Relaxed surfaces of Ti3N (R-3c)

Miller indices refer to the conventional cell with roughly a = 5.1 Å, c = 14.5 Å. A slab's termination, or an adsorbate's site, needn't be the most stable one. Unless it was free, the lattice is the bulk crystal's, which may come from another functional.

A (0001) slab with H added as an adsorbate (HN16Ti48), relaxed in r2SCAN with the first 34 atoms held:
65
Lattice="5.1315 8.888 0 -5.1315 8.888 0 0 0 24.3556" pbc="T T F"
N -0.02 8.884 6.379
N 5.112 8.884 6.379
Ti -0.903 10.332 7.229
Ti 4.229 10.332 7.229
Ti -0.802 4.512 7.332
Ti -0.778 7.381 7.255
Ti -3.486 8.945 7.296
Ti 1.646 8.945 7.296
Ti -0.802 13.4 7.332
Ti -0.778 16.269 7.255
Ti 1.677 2.928 7.423
Ti 1.677 5.915 7.424
Ti 1.677 11.816 7.423
Ti 1.677 14.803 7.424
N 0 5.935 8.548
N -2.551 10.359 8.518
N 2.58 10.359 8.518
N 0 14.823 8.548
Ti -1.654 2.909 9.691
Ti 0.796 4.432 9.714
Ti -1.68 5.984 9.697
Ti 3.452 5.984 9.697
Ti -4.246 7.357 9.719
Ti 0.886 7.357 9.719
Ti -1.776 8.893 9.712
Ti 3.355 8.893 9.712
Ti -4.242 10.424 9.723
Ti 0.889 10.424 9.723
Ti -1.654 11.797 9.691
Ti 0.796 13.32 9.714
N 0.003 2.97 10.93
N -2.568 7.399 10.926
N 2.563 7.399 10.926
N 0.003 11.858 10.93
Ti -0.799 1.484 12.139
Ti 1.686 3.016 12.137
Ti -3.368 5.938 12.146
Ti 1.775 5.94 12.147
Ti -3.456 8.837 12.126
Ti 1.674 8.828 12.135
Ti -0.791 10.367 12.148
Ti 1.679 11.904 12.146
Ti -0.895 13.272 12.136
Ti -0.885 4.383 12.166
Ti -0.916 7.456 12.165
Ti 4.221 7.47 12.162
N -0.015 0.029 13.33
N -0.023 8.892 13.337
N -2.553 13.318 13.32
N 2.563 13.326 13.312
Ti 0.903 4.477 14.415
Ti -4.245 7.465 14.423
Ti 0.883 7.458 14.444
Ti 0.855 13.328 14.439
Ti -1.801 5.864 14.526
Ti -4.221 10.334 14.548
Ti -1.72 14.774 14.49
Ti -1.668 8.939 14.626
Ti 3.467 8.928 14.623
Ti 0.923 10.293 14.562
Ti -1.761 11.882 14.642
Ti 3.318 11.885 14.62
N -2.565 10.388 15.475
N 2.581 10.372 15.491
H -0.832 13.369 15.482

A (0001) slab with H added as an adsorbate (HN16Ti48), relaxed in r2SCAN with the first 34 atoms held:
65
Lattice="5.1315 8.888 0 -5.1315 8.888 0 0 0 24.3556" pbc="T T F"
N -0.02 8.884 6.379
N 5.112 8.884 6.379
Ti -0.903 10.332 7.229
Ti 4.229 10.332 7.229
Ti -0.802 4.512 7.332
Ti -0.778 7.381 7.255
Ti -3.486 8.945 7.296
Ti 1.646 8.945 7.296
Ti -0.802 13.4 7.332
Ti -0.778 16.269 7.255
Ti 1.677 2.928 7.423
Ti 1.677 5.915 7.424
Ti 1.677 11.816 7.423
Ti 1.677 14.803 7.424
N 0 5.935 8.548
N -2.551 10.359 8.518
N 2.58 10.359 8.518
N 0 14.823 8.548
Ti -1.654 2.909 9.691
Ti 0.796 4.432 9.714
Ti -1.68 5.984 9.697
Ti 3.452 5.984 9.697
Ti -4.246 7.357 9.719
Ti 0.886 7.357 9.719
Ti -1.776 8.893 9.712
Ti 3.355 8.893 9.712
Ti -4.242 10.424 9.723
Ti 0.889 10.424 9.723
Ti -1.654 11.797 9.691
Ti 0.796 13.32 9.714
N 0.003 2.97 10.93
N -2.568 7.399 10.926
N 2.563 7.399 10.926
N 0.003 11.858 10.93
Ti -0.787 1.475 12.141
Ti 1.68 3.01 12.14
Ti -3.366 5.937 12.143
Ti 1.771 5.934 12.146
Ti -3.464 8.823 12.135
Ti 1.67 8.833 12.134
Ti -0.792 10.367 12.135
Ti 1.685 11.899 12.135
Ti -0.879 4.386 12.158
Ti -0.91 7.464 12.164
Ti 4.212 7.456 12.166
Ti -0.886 13.273 12.155
N -2.552 4.434 13.31
N 5.102 8.889 13.342
N -2.563 13.319 13.307
N -0.039 8.922 13.362
Ti 0.895 4.463 14.442
Ti -4.254 7.446 14.446
Ti 0.906 7.43 14.393
Ti 0.881 13.303 14.415
Ti -1.797 5.857 14.527
Ti 3.38 5.855 14.526
Ti -4.195 10.31 14.539
Ti -1.721 8.847 14.599
Ti 3.481 8.92 14.644
Ti 0.939 10.309 14.575
Ti -1.777 11.88 14.598
Ti 3.359 11.872 14.602
N -2.506 10.362 15.444
H -2.578 7.362 15.494
N 2.593 10.376 15.488
